Relaxed surfaces of LiFe2Al3Ru6 (Immm)

Miller indices refer to the conventional cell with roughly a = 4.2 Å, b = 12.6 Å, c = 5.9 Å. A slab's termination, or an adsorbate's site, needn't be the most stable one. Unless it was free, the lattice is the bulk crystal's, which may come from another functional.

A (010) slab (12 Al, 8 Fe, 4 Li and 24 Ru atoms), relaxed in r2SCAN with the first 16 atoms held:
48
Lattice="4.1861 0 0 0 11.8307 0 0 0 24.9143" pbc="T T F"
Li 0 0 11.416
Ru 2.093 1.491 11.421
Al 0 2.958 11.416
Ru 2.093 4.424 11.411
Li 0 5.915 11.416
Ru 2.093 7.407 11.421
Al 0 8.873 11.416
Ru 2.093 10.339 11.411
Ru 0 1.484 13.528
Fe 2.093 2.963 13.494
Ru 0 4.429 13.527
Al 2.093 5.913 13.504
Ru 0 7.399 13.528
Fe 2.093 8.878 13.494
Ru 0 10.344 13.527
Al 2.093 11.828 13.504
Al 0 2.968 7.164
Al 0 8.883 7.164
Fe 0 0.024 7.273
Ru 2.093 1.495 7.256
Ru 2.093 4.455 7.299
Fe 0 5.939 7.273
Ru 2.093 7.41 7.256
Ru 2.093 10.37 7.299
Ru 0 1.495 9.292
Fe 2.093 2.954 9.326
Ru 0 4.419 9.286
Ru 0 7.41 9.292
Fe 2.093 8.869 9.326
Ru 0 10.334 9.286
Al 2.093 0.018 9.359
Al 2.093 5.933 9.359
Al 0 2.963 15.486
Al 0 8.878 15.486
Ru 2.093 4.394 15.65
Fe 0 5.89 15.603
Ru 2.093 10.31 15.65
Fe 0 11.805 15.603
Ru 2.093 1.514 15.707
Ru 2.093 7.429 15.707
Ru 0 1.569 17.537
Ru 0 7.484 17.537
Ru 0 4.3 17.563
Ru 0 10.215 17.563
Al 2.093 5.863 17.753
Al 2.093 11.779 17.753
Li 2.093 2.935 18.422
Li 2.093 8.85 18.422

A (011) slab (12 Al, 8 Fe, 4 Li and 24 Ru atoms, net moment 7.2 μB), relaxed in r2SCAN:
48
Lattice="7.2546 0 0 2.4155 8.0162 0 0 0 25.1226" pbc="T T F"
Li 4.542 7.387 6.937
Ru 7.089 6.59 7.842
Ru 5.784 2.639 7.853
Al 1.112 1.868 8.136
Al 2.363 5.822 8.148
Ru 3.679 1.118 8.539
Ru 4.908 5.052 8.539
Fe 6.092 0.35 8.983
Fe 7.339 4.345 8.998
Ru 2.507 3.606 9.378
Ru 3.652 7.649 9.397
Al 6.004 6.941 9.991
Al 4.83 2.918 10.064
Ru 7.245 2.182 10.319
Ru 8.455 6.202 10.317
Fe 2.45 1.444 10.765
Fe 3.663 5.456 10.752
Ru 4.856 0.709 11.244
Ru 6.073 4.746 11.251
Al 1.219 4.004 11.629
Al 0.006 -0.001 11.651
Ru 3.575 3.297 12.165
Ru 4.791 7.297 12.153
Li 6.03 2.552 12.557
Li 7.248 6.563 12.566
Ru 1.233 1.818 12.969
Ru 2.448 5.818 12.958
Al 3.602 1.1 13.471
Al 4.804 5.111 13.493
Ru 6.006 0.39 13.879
Ru 7.205 4.369 13.872
Fe 2.36 3.659 14.371
Fe 3.573 7.671 14.358
Ru 4.823 2.913 14.806
Ru 6.033 6.933 14.804
Al 7.274 2.174 15.132
Al 8.448 6.197 15.059
Ru 2.371 1.466 15.726
Ru 3.516 5.509 15.744
Fe 4.771 0.749 16.14
Fe 5.939 4.771 16.125
Ru 8.37 4.063 16.583
Ru 9.599 7.997 16.583
Al 3.66 3.293 16.975
Al 4.911 7.247 16.987
Ru 6.189 2.525 17.28
Ru 7.494 6.476 17.269
Li 1.482 1.728 18.186

A (132) slab (30 Al, 20 Fe, 10 Li and 60 Ru atoms), relaxed in r2SCAN:
120
Lattice="12.5539 0 0 -4.1808 11.8445 0 0 0 22.8183" pbc="T T F"
Li 6.354 2.953 6.621
Li -2.013 8.875 6.621
Al 2.21 0.102 7.129
Al -2.062 5.894 7.139
Al 6.396 6.024 7.129
Al 2.124 11.816 7.139
Al 10.538 0.02 7.241
Al 2.171 5.942 7.241
Ru 0.089 1.534 7.29
Ru 8.437 1.453 7.291
Ru 4.239 1.554 7.308
Fe 10.517 2.95 7.293
Fe 2.166 3.005 7.301
Ru 0.058 4.43 7.255
Ru 8.437 4.435 7.279
Ru 0.07 7.376 7.291
Ru 4.276 7.456 7.29
Ru 8.426 7.476 7.308
Fe 2.15 8.872 7.293
Fe 6.352 8.927 7.301
Ru 0.07 10.357 7.279
Ru 4.244 10.352 7.255
Ru 4.316 4.464 7.43
Ru 8.503 10.386 7.43
Ru 6.262 1.498 9.241
Ru 6.198 4.409 9.165
Ru -2.106 7.42 9.241
Ru -2.169 10.332 9.165
Fe 8.364 0.006 9.296
Ru 2.064 1.478 9.329
Ru 10.448 1.479 9.33
Al 8.364 2.96 9.322
Ru 10.471 4.456 9.291
Fe -0.003 5.929 9.296
Fe 8.357 5.912 9.287
Ru 2.081 7.402 9.33
Ru 6.25 7.401 9.329
Al -0.004 8.882 9.322
Ru 2.103 10.378 9.291
Fe -0.01 11.834 9.287
Li 12.519 0.059 9.402
Al 4.128 2.911 9.414
Al -0.013 2.966 9.376
Ru 2.083 4.432 9.353
Li 4.152 5.981 9.402
Al 8.314 8.833 9.414
Al 4.174 8.888 9.376
Ru 6.27 10.354 9.353
Fe 6.279 2.973 11.347
Fe -2.089 8.895 11.347
Ru 4.185 1.461 11.401
Ru 8.346 1.454 11.389
Li 10.46 2.96 11.409
Ru 8.345 4.435 11.355
Ru 0.021 4.466 11.429
Ru 4.181 4.459 11.417
Al 6.276 5.921 11.409
Al 10.456 5.919 11.368
Ru -0.022 7.376 11.389
Ru 8.372 7.383 11.401
Li 2.093 8.882 11.409
Ru -0.022 10.358 11.355
Ru 4.207 10.388 11.429
Ru 8.368 10.381 11.417
Al -2.091 11.843 11.409
Al 2.089 11.841 11.368
Al 10.464 0 11.451
Ru 0.021 1.484 11.463
Fe 2.088 2.947 11.471
Al 2.096 5.923 11.451
Ru 4.208 7.406 11.463
Fe 6.274 8.869 11.471
Al 4.239 3.008 13.404
Al 8.379 2.953 13.442
Li 8.401 5.86 13.416
Al 0.012 8.876 13.442
Al 8.425 8.93 13.404
Li 0.034 11.782 13.416
Fe 0.009 0.007 13.531
Ru 6.283 1.488 13.465
Ru 10.449 1.464 13.527
Al 0.003 2.959 13.496
Ru 6.303 4.441 13.49
Ru 10.472 4.44 13.488
Fe 0.002 5.913 13.522
Fe 4.196 5.93 13.531
Ru -2.084 7.41 13.465
Ru 2.082 7.386 13.527
Al 4.189 8.881 13.496
Ru -2.065 10.363 13.49
Ru 2.105 10.362 13.488
Fe 4.189 11.835 13.522
Ru 2.105 4.421 13.577
Ru 6.291 10.344 13.577
Ru 2.168 1.51 13.654
Ru 6.355 7.432 13.654
Ru 4.05 1.455 15.389
Ru 8.237 7.378 15.389
Ru -0.071 1.484 15.539
Fe 6.201 2.914 15.517
Fe 10.403 2.969 15.525
Ru 4.127 4.365 15.511
Ru 8.277 4.385 15.528
Ru -0.071 4.466 15.527
Ru 4.115 7.406 15.539
Fe -2.167 8.836 15.517
Fe 2.036 8.892 15.525
Ru -0.09 10.307 15.528
Ru 8.314 10.288 15.511
Ru 4.116 10.388 15.527
Ru 8.309 1.489 15.564
Al 10.382 5.899 15.577
Ru -0.059 7.412 15.564
Al 2.015 11.821 15.577
Al 10.429 0.025 15.679
Al 6.157 5.817 15.69
Al 2.061 5.947 15.679
Al -2.211 11.74 15.69
Li 2.012 2.967 16.197
Li 6.199 8.889 16.197

A (110) slab (18 Al, 12 Fe, 6 Li and 36 Ru atoms), relaxed in r2SCAN with the first 24 atoms held:
72
Lattice="7.2546 0 0 -2.4272 10.801 0 0 0 25.6675" pbc="T T F"
Ru 2.436 0.54 11.182
Ru 3.638 3.228 11.182
Ru 4.849 5.94 11.182
Ru -1.203 8.628 11.182
Al 4.841 1.076 11.84
Fe 6.06 3.779 11.843
Al 0 6.477 11.84
Fe 1.219 9.18 11.843
Ru 0 1.633 12.499
Ru 1.205 4.307 12.502
Ru 2.414 7.034 12.499
Ru 3.619 9.708 12.502
Fe 2.401 2.161 13.157
Al 3.62 4.864 13.16
Fe 4.815 7.562 13.157
Al -1.221 10.265 13.16
Ru 3.611 0 13.819
Ru 4.822 2.712 13.818
Ru 6.025 5.401 13.819
Ru -0.018 8.113 13.818
Li 6.047 0.54 14.486
Al -0.001 3.24 14.486
Li 1.206 5.94 14.486
Al 2.413 8.641 14.486
Ru 3.546 0.047 7.327
Ru 5.96 5.448 7.327
Ru 4.726 2.716 7.385
Ru -0.115 8.116 7.385
Al 6.106 0.49 7.831
Al 1.265 5.891 7.831
Fe 0.001 3.291 7.891
Fe 2.415 8.691 7.891
Ru 1.316 1.109 8.423
Ru 2.52 3.694 8.425
Ru 3.73 6.51 8.423
Ru 4.933 9.095 8.425
Fe 3.651 1.588 9.269
Al 4.847 4.338 9.28
Fe -1.19 6.988 9.269
Al 0.006 9.739 9.28
Ru 6.074 2.162 9.784
Ru 0.024 4.844 9.827
Ru 1.233 7.562 9.784
Ru 2.438 10.244 9.827
Al 1.227 2.69 10.502
Li 2.448 5.392 10.469
Al 3.641 8.09 10.502
Li -2.393 10.793 10.469
Ru 1.204 1.091 15.156
Ru 2.406 3.762 15.181
Ru 3.618 6.492 15.156
Ru 4.819 9.163 15.181
Al 3.62 1.605 15.742
Al -1.221 7.005 15.742
Fe 4.83 4.33 15.813
Fe -0.011 9.73 15.813
Ru 6.012 2.109 16.489
Ru 0.024 4.907 16.508
Ru 1.171 7.51 16.489
Ru 2.438 10.308 16.508
Fe 1.11 2.71 17.088
Fe 3.524 8.111 17.088
Al 2.458 5.398 17.186
Al -2.383 10.798 17.186
Ru 2.443 0.645 17.72
Ru 3.555 3.159 17.678
Ru 4.857 6.046 17.72
Ru -1.286 8.559 17.678
Al 5.909 3.833 18.259
Al 1.068 9.234 18.259
Li 4.982 1.015 18.762
Li 0.141 6.415 18.762

A (001) slab (24 Al, 16 Fe, 8 Li and 48 Ru atoms), relaxed in r2SCAN:
96
Lattice="4.1861 0 0 0 25.1351 0 0 0 26.2388" pbc="T T F"
Ru 0 1.708 7.273
Ru 0 10.866 7.257
Ru 0 14.275 7.273
Ru 0 23.434 7.257
Ru 2.093 12.56 7.504
Ru 2.093 25.128 7.504
Li 2.093 6.263 8.28
Li 2.093 18.83 8.28
Al 0 4.037 8.637
Al 0 16.605 8.637
Fe 2.093 2.144 8.733
Al 0 8.508 8.66
Fe 2.093 10.425 8.742
Fe 2.093 14.711 8.733
Al 0 21.075 8.66
Fe 2.093 22.992 8.742
Al 0 12.559 8.998
Al 0 25.126 8.998
Ru 0 6.251 10.015
Ru 0 18.819 10.015
Ru 2.093 4.236 10.132
Ru 2.093 8.318 10.111
Ru 2.093 16.803 10.132
Ru 2.093 20.885 10.111
Ru 0 2.136 10.221
Ru 0 10.428 10.228
Ru 0 14.704 10.221
Ru 0 22.996 10.228
Ru 2.093 0.015 10.293
Ru 2.093 12.582 10.293
Fe 0 4.241 11.639
Al 2.093 6.287 11.613
Fe 0 8.314 11.621
Fe 0 16.808 11.639
Al 2.093 18.854 11.613
Fe 0 20.881 11.621
Li 0 0.005 11.718
Al 2.093 2.134 11.661
Al 2.093 10.436 11.659
Li 0 12.573 11.718
Al 2.093 14.702 11.661
Al 2.093 23.004 11.659
Ru 2.093 0.005 13.139
Ru 0 2.11 13.144
Ru 2.093 4.175 13.095
Ru 0 6.279 13.1
Ru 2.093 8.395 13.103
Ru 0 10.458 13.136
Ru 2.093 12.573 13.139
Ru 0 14.677 13.144
Ru 2.093 16.743 13.095
Ru 0 18.847 13.1
Ru 2.093 20.962 13.103
Ru 0 23.025 13.136
Li 2.093 6.28 14.521
Li 2.093 18.847 14.521
Al 0 -0.002 14.626
Fe 2.093 2.044 14.6
Al 0 4.151 14.578
Al 0 8.416 14.58
Fe 2.093 10.539 14.618
Al 0 12.566 14.626
Fe 2.093 14.612 14.6
Al 0 16.719 14.578
Al 0 20.984 14.58
Fe 2.093 23.106 14.618
Ru 0 6.27 15.946
Ru 0 18.838 15.946
Ru 2.093 4.149 16.018
Ru 2.093 8.424 16.01
Ru 2.093 16.716 16.018
Ru 2.093 20.992 16.01
Ru 0 2.049 16.107
Ru 0 10.535 16.128
Ru 0 14.617 16.107
Ru 0 23.102 16.128
Ru 2.093 0.034 16.224
Ru 2.093 12.602 16.224
Al 2.093 6.294 17.241
Al 2.093 18.861 17.241
Fe 0 4.141 17.506
Fe 0 8.428 17.496
Fe 0 16.709 17.506
Fe 0 20.995 17.496
Al 2.093 2.248 17.602
Al 2.093 10.345 17.579
Al 2.093 14.815 17.602
Al 2.093 22.912 17.579
Li 0 0.022 17.958
Li 0 12.59 17.958
Ru 0 6.292 18.735
Ru 0 18.86 18.735
Ru 2.093 4.577 18.966
Ru 2.093 7.986 18.982
Ru 2.093 17.145 18.966
Ru 2.093 20.554 18.982

A (150) slab (30 Al, 20 Fe, 10 Li and 60 Ru atoms), relaxed in r2SCAN with the first 48 atoms held:
120
Lattice="11.8307 0 0 -2.9601 12.2069 0 0 0 24.834" pbc="T T F"
Ru -1.476 9.706 10.421
Ru 1.469 9.705 10.422
Ru 4.439 9.706 10.421
Ru 7.384 9.705 10.422
Fe -0.007 2.165 10.782
Al 2.958 2.16 10.791
Fe 5.908 2.165 10.782
Al 8.873 2.16 10.791
Ru -1.469 6.826 11.151
Ru 1.464 6.821 11.159
Ru 4.447 6.826 11.151
Ru 7.379 6.821 11.159
Fe 0.003 11.482 11.529
Al 2.953 11.487 11.52
Fe 5.918 11.482 11.529
Al 8.868 11.487 11.52
Ru 1.471 3.942 11.889
Ru 4.442 3.942 11.888
Ru 7.387 3.942 11.889
Ru 10.357 3.942 11.888
Al -0.002 8.618 12.233
Li 2.955 8.618 12.233
Al 5.913 8.618 12.233
Li 8.871 8.618 12.233
Ru 1.484 1.088 12.576
Ru 4.429 1.087 12.577
Ru 7.399 1.088 12.576
Ru 10.344 1.087 12.577
Al 2.958 5.749 12.945
Al 8.873 5.749 12.945
Fe -0.007 5.754 12.937
Fe 5.908 5.754 12.937
Ru -1.469 10.415 13.306
Ru 1.464 10.41 13.314
Ru 4.447 10.415 13.306
Ru 7.379 10.41 13.314
Al -0.002 2.869 13.675
Fe 2.963 2.864 13.683
Al 5.913 2.869 13.675
Fe 8.878 2.864 13.683
Ru -1.474 7.531 14.043
Ru 1.471 7.53 14.044
Ru 4.442 7.531 14.043
Ru 7.387 7.53 14.044
Li 0 0 14.388
Al 2.958 0 14.388
Li 5.915 0 14.388
Al 8.873 0 14.388
Fe -0.015 4.408 7.405
Fe 5.901 4.408 7.405
Al 2.947 4.495 7.355
Al 8.863 4.495 7.355
Ru 1.491 8.823 7.642
Ru 7.406 8.823 7.642
Li 2.947 1.369 7.656
Li 8.862 1.369 7.656
Ru -1.509 8.858 7.697
Ru 4.406 8.858 7.697
Al -0.003 1.512 8.103
Al 5.912 1.512 8.103
Ru -1.478 6.293 8.232
Ru 1.451 6.277 8.243
Ru 4.437 6.293 8.232
Ru 7.366 6.277 8.243
Al -0.002 10.735 8.625
Al 5.913 10.735 8.625
Fe 2.93 10.758 8.644
Fe 8.846 10.758 8.644
Ru 4.392 3.248 8.959
Ru 10.308 3.248 8.959
Ru 1.51 3.254 8.967
Ru 7.425 3.254 8.967
Fe 0.002 7.937 9.454
Al 2.946 7.915 9.478
Fe 5.917 7.937 9.454
Al 8.862 7.915 9.478
Ru 1.485 0.34 9.702
Ru 4.41 0.348 9.697
Ru 7.4 0.34 9.702
Ru 10.326 0.348 9.697
Al -0.008 5.046 10.049
Al 5.907 5.046 10.049
Li 2.958 5.069 10.078
Li 8.874 5.069 10.078
Ru 4.463 4.647 14.775
Ru 10.378 4.647 14.775
Ru 1.455 4.659 14.789
Ru 7.37 4.659 14.789
Al 2.97 9.344 15.014
Al 8.885 9.344 15.014
Fe -0.006 9.282 15.054
Fe 5.909 9.282 15.054
Ru 1.477 1.804 15.506
Ru 4.448 1.799 15.506
Ru 7.393 1.804 15.506
Ru 10.363 1.799 15.506
Fe 2.98 6.456 15.705
Fe 8.895 6.456 15.705
Al -0.025 6.488 15.773
Al 5.891 6.488 15.773
Ru -1.416 10.948 16.235
Ru 1.413 10.938 16.241
Ru 4.499 10.948 16.235
Ru 7.329 10.938 16.241
Al 2.967 3.606 16.551
Al 8.882 3.606 16.551
Ru 1.568 8.221 16.78
Ru 7.484 8.221 16.78
Li -0.003 3.54 16.87
Li 5.912 3.54 16.87
Ru -1.554 8.298 16.861
Ru 4.362 8.298 16.861
Al 0.002 0.523 17.064
Al 5.918 0.523 17.064
Fe 2.963 0.636 17.068
Fe 8.878 0.636 17.068
Ru 1.566 5.701 17.52
Ru 4.334 5.659 17.533
Ru 7.481 5.701 17.52
Ru 10.249 5.659 17.533

A (121) slab (24 Al, 16 Fe, 8 Li and 48 Ru atoms), relaxed in r2SCAN:
96
Lattice="9.3636 0 0 -0.0091 11.0704 0 0 0 26.4288" pbc="T T F"
Li 1.863 5.122 6.823
Al 3.641 0.095 7.734
Ru 2.556 2.492 7.673
Al 8.293 5.648 7.728
Ru 7.221 8.081 7.669
Ru 0.093 3.263 8.088
Ru 4.798 8.794 8.11
Fe 0.861 0.742 8.282
Fe 5.557 6.272 8.275
Ru 6.562 3.947 8.492
Ru 1.869 9.495 8.48
Al 7.486 1.522 8.655
Al 2.831 7.091 8.713
Ru 3.749 4.617 8.886
Ru 8.395 10.141 8.908
Fe 4.735 2.295 9.154
Fe 0.05 7.845 9.161
Ru 0.94 5.457 9.341
Ru 5.627 10.96 9.355
Al 1.868 3.15 9.895
Al 6.552 8.667 9.92
Ru 2.773 0.796 9.965
Ru 7.453 6.333 9.96
Li 8.399 3.961 10.3
Li 3.706 9.484 10.297
Ru 9.34 1.543 10.467
Ru 4.668 7.078 10.48
Al 5.621 4.716 10.719
Al 0.931 10.254 10.716
Ru 6.558 2.316 10.902
Ru 1.86 7.854 10.928
Fe 2.805 5.503 11.17
Fe 7.479 11.041 11.18
Ru 3.787 3.125 11.442
Ru 8.47 8.663 11.455
Al 4.7 0.745 11.654
Al 0.009 6.277 11.655
Ru 0.936 3.937 12.023
Ru 5.61 9.477 12.031
Fe 1.893 1.556 12.219
Fe 6.573 7.095 12.228
Ru 7.473 4.771 12.509
Ru 2.789 10.304 12.509
Al 8.381 2.375 12.717
Al 3.697 7.91 12.723
Ru 0.002 0.031 12.968
Ru 4.679 5.564 12.969
Li 5.621 3.149 13.202
Li 0.932 8.695 13.228
Ru 6.559 0.742 13.46
Ru 1.873 6.279 13.46
Al 2.856 3.933 13.706
Al 7.535 9.468 13.712
Ru 3.763 1.539 13.921
Ru 8.443 7.072 13.921
Fe 9.344 4.748 14.2
Fe 4.659 10.287 14.21
Ru 0.943 2.366 14.397
Ru 5.616 7.906 14.406
Al 1.861 0.027 14.776
Al 6.543 5.566 14.774
Ru 7.446 3.18 14.975
Ru 2.766 8.718 14.987
Fe 8.437 0.802 15.248
Fe 3.748 6.34 15.258
Ru 4.692 3.989 15.501
Ru -0.007 9.527 15.527
Al 5.622 1.59 15.713
Al 0.932 7.127 15.71
Ru 1.885 4.766 15.949
Ru 6.576 10.3 15.961
Li 2.845 2.359 16.132
Li 7.516 7.882 16.13
Al 0.002 3.176 16.509
Ru 8.464 5.51 16.469
Al 4.685 8.693 16.534
Ru 3.78 11.048 16.464
Ru 0.924 0.882 17.075
Ru 5.612 6.386 17.088
Fe 6.502 3.998 17.268
Fe 1.818 9.548 17.274
Ru 7.521 1.702 17.521
Ru 2.804 7.227 17.544
Al 3.72 4.752 17.716
Al 8.429 10.32 17.774
Ru 4.683 2.348 17.949
Ru 9.355 7.897 17.937
Fe 5.7 0.031 18.148
Fe 0.995 5.572 18.154
Ru 1.754 3.05 18.32
Ru 6.458 8.582 18.342
Al 2.919 0.679 18.694
Al 7.622 6.198 18.7
Ru 8.694 3.763 18.759
Ru 3.996 9.351 18.756
Li 4.691 6.721 19.607
